Relaxed structures: R-3m RbTmO2(10-14) on Ia-3 Dy2O3(110)

6 cells of RbTmO2(10-14) on 2 of Dy2O3(110), with [1-210] along [001]; the film is strained by +3.5% and −1.2% in the plane and +0.0% along its normal. The learned potential PET-MAD placed the film on the substrate, for up to three pairs of terminations. DFT then relaxed up to 6 Å on each side of the interface, with the rest of the substrate held and the rest of the film rigid, and the same atoms of each slab alone.

The interface (80 Dy, 216 O, 48 Rb and 48 Tm atoms), relaxed in r2SCAN+rVV10:
392
Lattice="6.1025 8.6302 0 -12.205 8.6302 0 0 0 51.2" pbc="T T F"
O 0.855 4.252 6.678
O -8.381 10.965 6.74
O 0.773 10.965 6.74
O -2.197 12.883 6.678
O -2.51 5.915 6.897
O -6.71 6.97 6.937
O 2.444 6.97 6.937
Dy -7.895 8.844 6.865
Dy 1.259 8.844 6.865
O -5.561 14.545 6.897
Dy 1.538 2.22 7.045
Dy -1.514 10.85 7.045
Dy -4.55 6.518 7.075
Dy 4.603 6.518 7.075
O -0.663 1.954 7.248
Dy -1.242 4.162 7.223
O -3.714 10.584 7.248
Dy -4.293 12.792 7.223
O -9.94 8.647 7.288
O -0.786 8.647 7.288
Dy -7.433 5.336 8.39
Dy 1.72 5.336 8.39
O -3.91 7.819 8.628
O 5.244 7.819 8.628
O -5.121 5.219 8.667
Dy -1.712 7.254 8.703
O -6.963 9.442 8.689
O 2.191 9.442 8.689
O -8.172 13.849 8.667
Dy -4.764 15.884 8.703
Dy -7.804 11.621 8.78
Dy 1.349 11.621 8.78
O -2.562 3.377 8.925
O -0.466 5.39 8.925
O -5.613 12.008 8.925
O -3.517 14.021 8.925
Dy -1.689 1.255 9.03
O 2.08 3.1 8.964
Dy -4.74 9.885 9.03
O -0.971 11.73 8.964
O -9.888 8.53 10.34
O -0.734 8.53 10.34
O -7.102 6.427 10.415
O 2.052 6.427 10.415
Dy -4.781 6.618 10.46
Dy 4.372 6.618 10.46
O -0.462 2.306 10.605
O -3.514 10.936 10.605
Dy -1.512 4.323 10.679
O -2.577 6.33 10.743
Dy -7.633 8.63 10.692
Dy 1.521 8.63 10.692
Dy -4.564 12.954 10.679
O -5.628 14.96 10.743
Dy -10.474 10.652 10.908
Dy -1.32 10.652 10.908
O -8.157 10.84 10.908
O 0.997 10.84 10.908
O -5.364 8.703 11.003
O 3.79 8.703 11.003
Dy -10.483 7.412 12.304
Dy -1.329 7.412 12.304
O -2.576 3.229 12.38
O -5.106 5.572 12.391
O -5.628 11.86 12.38
O -8.157 14.202 12.391
Dy -1.329 1.357 12.545
O -0.475 5.247 12.469
Dy -7.431 5.672 12.545
Dy 1.722 5.672 12.545
Dy -4.38 9.987 12.545
O -3.526 13.878 12.469
O 2.054 3.459 12.622
O -0.997 12.089 12.622
O -8.301 7.831 12.7
O 0.852 7.831 12.7
O -11.353 9.435 12.71
O -2.199 9.435 12.71
Dy -4.774 3.375 12.786
Dy -7.825 12.006 12.786
O -5.25 8.624 14.094
O 3.904 8.624 14.094
Dy -1.722 4.454 14.173
O -2.324 6.708 14.182
Dy -4.774 13.084 14.173
O -5.375 15.338 14.182
O -8.427 10.47 14.325
O 0.727 10.47 14.325
Dy 1.526 2.158 14.414
Dy -4.577 6.473 14.414
Dy 4.577 6.473 14.414
Dy -1.526 10.788 14.414
O -0.727 2.476 14.502
O -3.779 11.106 14.502
O -6.83 6.237 14.645
O 2.324 6.237 14.645
O -3.904 4.321 14.733
Dy -7.431 8.491 14.655
Dy 1.722 8.491 14.655
O -6.955 12.951 14.733
Dy -1.329 0.94 16.041
Dy -4.38 9.57 16.041
O 2.199 3.51 16.117
O -0.852 5.114 16.128
O -0.852 12.14 16.117
O -3.904 13.744 16.128
O -11.208 9.486 16.206
O -2.054 9.486 16.206
Dy -1.722 7.273 16.282
Dy -7.825 11.588 16.282
Dy 1.329 11.588 16.282
Dy -4.774 15.904 16.282
O -4.048 7.374 16.437
O 5.106 7.374 16.437
O -8.679 7.698 16.359
O 0.475 7.698 16.359
O -6.577 9.716 16.447
O 2.576 9.716 16.447
Dy -7.825 5.533 16.523
Dy 1.329 5.533 16.523
O -3.779 4.233 17.831
O -6.83 12.863 17.831
O -0.997 2.112 17.919
Dy 1.329 2.297 17.91
O -4.048 10.743 17.919
Dy -1.722 10.927 17.91
O -6.577 6.612 18.062
O 2.576 6.612 18.062
Dy -1.526 4.315 18.151
Dy -7.628 8.63 18.151
Dy 1.526 8.63 18.151
O -8.679 10.648 18.239
O 0.475 10.648 18.239
Dy -4.577 12.945 18.151
Dy -4.38 6.334 18.392
O -2.054 6.518 18.382
Dy -7.431 14.964 18.392
O -5.106 15.148 18.382
O 0.727 4.397 18.47
O -2.324 13.028 18.47
Dy -4.353 3.11 19.788
O 0.459 7.524 19.841
O -2.068 9.827 19.812
Dy -7.472 11.693 19.789
O -8.676 7.585 19.907
O -11.201 9.933 19.891
Dy 1.713 5.648 20.021
Dy -7.383 5.737 19.986
O -6.601 9.533 19.991
O 2.596 9.552 19.951
Dy -4.412 9.92 19.968
Dy -1.309 1.391 20.053
O -4.036 7.74 20.097
O 5.135 7.793 20.08
O -5.286 12.121 20.141
O -2.177 3.534 20.239
O -5.23 5.121 20.188
Dy -1.751 7.641 20.248
O -8.306 13.744 20.179
Dy -10.868 7.75 20.251
O -2.207 13.006 21.53
Dy 1.279 8.728 21.586
O 0.722 10.951 21.612
O 0.8 4.347 21.653
O -8.401 10.985 21.676
Dy -7.845 8.757 21.824
Dy -1.528 10.794 21.792
O -5.322 14.784 21.82
O -2.294 6.126 21.858
Dy 4.558 6.497 21.892
O -6.733 6.834 21.901
O 2.329 6.808 21.923
Dy -4.363 12.79 21.943
Dy 1.522 2.184 21.982
Dy -4.534 6.475 22.001
O -3.782 10.599 22.002
O -0.781 1.879 22.213
O -0.881 8.66 22.172
O -10.069 8.674 22.266
Dy -1.398 4.1 22.355
Dy -7.357 5.226 23.326
O -5.17 5.025 23.537
Dy 1.714 5.279 23.483
O -8.236 13.845 23.52
O 5.281 7.838 23.591
O -3.76 8.009 23.555
Dy -1.661 7.372 23.671
O 1.88 9.107 23.733
Dy -7.755 11.792 23.749
Dy -4.808 15.82 23.671
O 2.17 3.153 23.845
O -6.819 9.627 23.791
Dy 1.146 11.464 23.76
O -1.098 11.655 23.773
O -5.252 12.233 23.838
Dy 3.99 9.533 23.883
Dy -4.725 9.979 23.898
O -2.688 3.041 23.956
O -0.476 5.487 23.963
O -8.878 6.508 24.054
O -0.82 7.896 25.697
O -5.026 14.979 25.819
Rb 4.373 6.393 25.89
O 1.185 10.868 25.944
O -7.191 11.906 25.93
Rb 0.362 0.81 26.03
Tm 1.333 8.581 25.975
Tm -4.928 12.72 26.048
O -9.154 9.085 26.146
O 3.617 9.262 26.138
O -4.681 10.358 26.144
Rb -1.825 10.622 26.064
Tm -0.686 5.572 26.199
O 1.54 6.236 26.229
Tm -8.934 6.896 26.232
Rb -4.062 7.506 26.181
Tm -7.106 9.661 26.195
Tm -2.756 3.032 26.265
Rb -5.942 4.875 26.272
O -2.808 5.155 26.267
Rb 2.242 3.384 26.403
O -0.581 3.371 26.515
O -6.786 7.486 26.506
O -2.747 13.257 26.468
O 1.412 8.468 28.202
O -4.871 12.625 28.302
O -0.593 5.624 28.428
O -6.825 9.791 28.378
O -2.735 2.687 28.45
O -8.901 6.878 28.478
Rb -1.595 8.294 28.534
Tm 1.54 6.208 28.62
Tm 3.555 9.079 28.626
Tm -4.664 10.409 28.642
Rb -7.663 12.617 28.622
Rb -5.684 15.499 28.57
Tm -0.534 3.326 28.709
Tm -6.716 7.524 28.705
Rb -9.72 9.676 28.747
Rb 0.438 11.145 28.654
Tm -2.667 13.274 28.663
Rb -3.594 5.45 28.79
O -0.38 1.023 28.929
O 3.698 6.806 28.937
O -2.475 11.014 28.947
O 1.65 3.913 28.984
O -6.516 5.268 28.963
O -4.485 8.169 28.956
O -0.56 3.304 30.897
O 1.474 6.181 30.897
O -6.663 7.619 30.897
O 3.508 9.057 30.897
O -4.629 10.496 30.897
O -2.595 13.373 30.897
Tm -0.377 0.953 31.174
Rb -3.428 3.105 31.176
Tm 1.658 3.83 31.174
Tm -6.479 5.268 31.174
Rb -1.394 5.982 31.176
Tm 3.692 6.706 31.174
Rb -9.53 7.42 31.176
Tm -4.445 8.145 31.174
Rb 0.64 8.859 31.176
Rb -7.496 10.297 31.176
Tm -2.411 11.021 31.174
Rb -5.462 13.174 31.176
O -4.26 5.79 31.452
O -2.226 8.667 31.452
O -10.362 10.105 31.452
O -0.191 11.544 31.452
O -8.328 12.982 31.452
O -6.294 15.859 31.452
O -0.341 0.992 33.415
O 1.693 3.868 33.415
O -6.444 5.307 33.415
O 3.727 6.745 33.415
O -4.41 8.183 33.415
O -2.376 11.06 33.415
Rb -1.175 3.67 33.694
Tm -4.226 5.832 33.692
Rb 0.86 6.546 33.694
Rb -7.277 7.985 33.694
Tm -2.192 8.709 33.692
Rb 2.894 9.423 33.694
Tm -10.328 10.147 33.692
Rb -5.243 10.861 33.694
Tm -0.158 11.586 33.692
Tm -8.294 13.024 33.692
Rb -3.209 13.738 33.694
Tm -6.26 15.901 33.692
O -4.041 3.478 33.971
O -2.006 6.355 33.971
O -10.143 7.793 33.971
O 0.028 9.232 33.971
O -8.109 10.67 33.971
O -6.075 13.547 33.971
O -4.191 5.871 35.933
O -2.156 8.748 35.933
O -10.293 10.186 35.933
O -0.122 11.624 35.933
O -8.259 13.063 35.933
O -6.225 15.94 35.933
Rb -0.956 1.357 36.212
Tm -4.007 3.52 36.21
Rb 1.078 4.234 36.212
Rb -7.058 5.672 36.212
Tm -1.973 6.397 36.21
Rb 3.113 7.111 36.212
Tm -10.109 7.835 36.21
Rb -5.024 8.549 36.212
Tm 0.062 9.273 36.21
Tm -8.075 10.712 36.21
Rb -2.99 11.426 36.212
Tm -6.041 13.588 36.21
O -1.788 4.042 36.489
O 0.247 6.919 36.489
O -7.89 8.357 36.489
O 2.281 9.796 36.489
O -5.856 11.234 36.489
O -3.822 14.111 36.489
O -3.972 3.558 38.451
O -1.937 6.435 38.451
O -10.074 7.874 38.451
O 0.097 9.312 38.451
O -8.04 10.75 38.451
O -6.006 13.627 38.451
Rb 1.298 1.921 38.731
Tm -1.754 4.084 38.729
Rb 3.332 4.798 38.731
Rb -4.805 6.237 38.731
Tm 0.281 6.961 38.729
Rb 5.366 7.675 38.731
Tm -7.856 8.399 38.729
Rb -2.771 9.113 38.731
Tm 2.315 9.838 38.729
Tm -5.822 11.276 38.729
Rb -0.737 11.99 38.731
Tm -3.788 14.153 38.729
O -1.568 1.73 39.007
O 0.466 4.607 39.007
O -7.671 6.045 39.007
O 2.5 7.483 39.007
O -5.637 8.922 39.007
O -3.603 11.798 39.007
O -1.734 4.04 41.023
O 0.3 6.916 41.023
O -7.836 8.355 41.023
O 2.334 9.793 41.023
O -5.802 11.231 41.023
O -3.768 14.108 41.023
Tm -1.582 1.777 41.332
Rb -4.551 3.874 41.343
Tm 0.452 4.653 41.332
Tm -7.685 6.092 41.332
Rb -2.517 6.751 41.343
Tm 2.486 7.53 41.332
Rb -10.653 8.189 41.343
Tm -5.651 8.969 41.332
Rb -0.483 9.628 41.343
Rb -8.619 11.066 41.343
Tm -3.616 11.845 41.332
Rb -6.585 13.943 41.343
O 0.675 2.336 41.569
O 2.709 5.213 41.569
O -5.427 6.651 41.569
O 4.743 8.089 41.569
O -3.393 9.528 41.569
O -1.359 12.405 41.569
O -1.486 1.71 43.608
O 0.548 4.586 43.608
O -7.588 6.025 43.608
O 2.583 7.463 43.608
O -5.554 8.902 43.608
O -3.52 11.778 43.608
Tm 0.799 2.247 43.733
Tm 2.833 5.124 43.733
Tm -5.303 6.562 43.733
Tm 4.867 8.001 43.733
Tm -3.269 9.439 43.733
Tm -1.235 12.316 43.733
O -5.202 4.34 44.005
O -3.168 7.216 44.005
O -11.305 8.655 44.005
O -1.134 10.093 44.005
O -9.271 11.531 44.005
O -7.236 14.408 44.005
Rb -2.292 4.427 44.312
Rb -0.258 7.303 44.312
Rb -8.395 8.742 44.312
Rb 1.776 10.18 44.312
Rb -6.361 11.619 44.312
Rb -4.327 14.495 44.312

The strained slab of R-3m RbTmO2(10-14) alone (96 O, 48 Rb and 48 Tm atoms), relaxed in r2SCAN+rVV10:
192
Lattice="6.1025 8.6302 0 -12.205 8.6302 0 0 0 32" pbc="T T F"
Rb 0.216 0.554 6.838
Rb 2.25 3.431 6.835
Rb -5.886 4.869 6.837
Rb 4.284 6.308 6.84
Rb -3.852 7.746 6.838
Rb -1.818 10.623 6.838
O -2.913 4.924 7.094
O -0.878 7.801 7.094
O -9.015 9.239 7.093
O 1.156 10.678 7.093
O -6.981 12.116 7.094
O -4.947 14.993 7.094
Tm -2.847 2.721 7.367
Tm -0.813 5.597 7.367
Tm -8.95 7.036 7.367
Tm 1.221 8.474 7.367
Tm -6.916 9.912 7.367
Tm -4.882 12.789 7.367
O -0.595 3.287 7.47
O 1.439 6.163 7.47
O -6.698 7.602 7.47
O 3.473 9.04 7.47
O -4.664 10.479 7.47
O -2.63 13.355 7.47
O -2.726 2.636 9.469
O -0.692 5.513 9.469
O -8.829 6.951 9.469
O 1.342 8.389 9.469
O -6.795 9.828 9.469
O -4.76 12.704 9.469
Tm -0.5 3.218 9.704
Rb -3.633 5.427 9.702
Tm 1.534 6.095 9.704
Tm -6.603 7.533 9.704
Rb -1.599 8.304 9.702
Tm 3.568 8.972 9.704
Rb -9.735 9.742 9.702
Tm -4.569 10.41 9.704
Rb 0.435 11.181 9.702
Rb -7.702 12.619 9.702
Tm -2.534 13.287 9.704
Rb -5.667 15.496 9.703
O -0.37 0.968 9.984
O 1.664 3.845 9.984
O -6.473 5.283 9.984
O 3.698 6.722 9.983
O -4.439 8.16 9.984
O -2.404 11.037 9.984
O -0.52 3.269 11.949
O 1.515 6.146 11.949
O -6.622 7.584 11.949
O 3.549 9.022 11.949
O -4.588 10.461 11.949
O -2.554 13.337 11.949
Tm -0.336 0.918 12.226
Rb -3.387 3.07 12.229
Tm 1.698 3.795 12.226
Tm -6.438 5.233 12.226
Rb -1.353 5.947 12.229
Tm 3.733 6.671 12.226
Rb -9.49 7.385 12.229
Tm -4.404 8.11 12.226
Rb 0.681 8.824 12.229
Rb -7.455 10.262 12.229
Tm -2.37 10.986 12.226
Rb -5.421 13.139 12.229
O -4.219 5.755 12.505
O -2.185 8.632 12.505
O -10.321 10.07 12.505
O -0.151 11.509 12.505
O -8.287 12.947 12.505
O -6.253 15.824 12.505
O -0.301 0.956 14.467
O 1.734 3.833 14.467
O -6.403 5.271 14.467
O 3.768 6.71 14.467
O -4.369 8.148 14.467
O -2.335 11.025 14.467
Rb -1.134 3.635 14.747
Tm -4.185 5.797 14.745
Rb 0.9 6.511 14.747
Rb -7.236 7.95 14.747
Tm -2.151 8.674 14.745
Rb 2.934 9.388 14.747
Tm -10.287 10.112 14.745
Rb -5.202 10.826 14.747
Tm -0.117 11.551 14.745
Tm -8.253 12.989 14.745
Rb -3.168 13.703 14.747
Tm -6.219 15.866 14.745
O -4 3.443 15.023
O -1.966 6.32 15.023
O -10.102 7.758 15.023
O 0.068 9.196 15.023
O -8.068 10.635 15.023
O -6.034 13.511 15.023
O -4.15 5.836 16.986
O -2.116 8.713 16.986
O -10.252 10.151 16.986
O -0.081 11.589 16.986
O -8.218 13.028 16.986
O -6.184 15.904 16.986
Rb -0.915 1.322 17.265
Tm -3.966 3.485 17.263
Rb 1.119 4.199 17.265
Rb -7.017 5.637 17.265
Tm -1.932 6.362 17.263
Rb 3.153 7.075 17.265
Tm -10.068 7.8 17.263
Rb -4.983 8.514 17.265
Tm 0.102 9.238 17.263
Tm -8.034 10.677 17.263
Rb -2.949 11.391 17.265
Tm -6 13.553 17.263
O -1.747 4.007 17.541
O 0.287 6.884 17.541
O -7.849 8.322 17.541
O 2.322 9.761 17.541
O -5.815 11.199 17.541
O -3.781 14.076 17.541
O -3.931 3.523 19.504
O -1.897 6.4 19.504
O -10.033 7.838 19.504
O 0.137 9.277 19.504
O -7.999 10.715 19.504
O -5.965 13.592 19.504
Tm -1.713 4.049 19.781
Rb -4.764 6.202 19.783
Tm 0.321 6.926 19.781
Tm -7.815 8.364 19.781
Rb -2.73 9.078 19.783
Tm 2.356 9.803 19.781
Rb -10.867 10.517 19.783
Tm -5.781 11.241 19.781
Rb -0.696 11.955 19.783
Rb -8.832 13.393 19.783
Tm -3.747 14.118 19.781
Rb -6.798 16.27 19.783
O -1.528 1.695 20.059
O 0.507 4.572 20.059
O -7.63 6.01 20.059
O 2.541 7.448 20.059
O -5.596 8.887 20.059
O -3.562 11.763 20.059
O -1.693 4.004 22.076
O 0.341 6.881 22.076
O -7.795 8.319 22.076
O 2.375 9.758 22.076
O -5.761 11.196 22.076
O -3.727 14.073 22.076
Tm -1.542 1.742 22.384
Rb -4.51 3.839 22.395
Tm 0.493 4.618 22.384
Tm -7.644 6.057 22.384
Rb -2.476 6.716 22.395
Tm 2.527 7.495 22.384
Rb -10.613 8.154 22.395
Tm -5.61 8.933 22.384
Rb -0.442 9.593 22.395
Rb -8.579 11.031 22.395
Tm -3.576 11.81 22.384
Rb -6.544 13.908 22.395
O 0.716 2.301 22.622
O 2.75 5.178 22.622
O -5.387 6.616 22.622
O 4.784 8.054 22.622
O -3.352 9.493 22.622
O -1.318 12.369 22.622
O -1.445 1.675 24.661
O 0.589 4.551 24.661
O -7.547 5.99 24.661
O 2.623 7.428 24.661
O -5.513 8.866 24.661
O -3.479 11.743 24.661
Tm 0.84 2.212 24.785
Tm 2.874 5.089 24.785
Tm -5.263 6.527 24.785
Tm 4.908 7.966 24.785
Tm -3.228 9.404 24.785
Tm -1.194 12.281 24.785
O -5.161 4.304 25.058
O -3.127 7.181 25.058
O -11.264 8.62 25.058
O -1.093 10.058 25.058
O -9.23 11.496 25.058
O -7.196 14.373 25.058
Rb -2.252 4.392 25.365
Rb -0.218 7.268 25.365
Rb -8.354 8.707 25.365
Rb 1.817 10.145 25.365
Rb -6.32 11.584 25.365
Rb -4.286 14.46 25.365
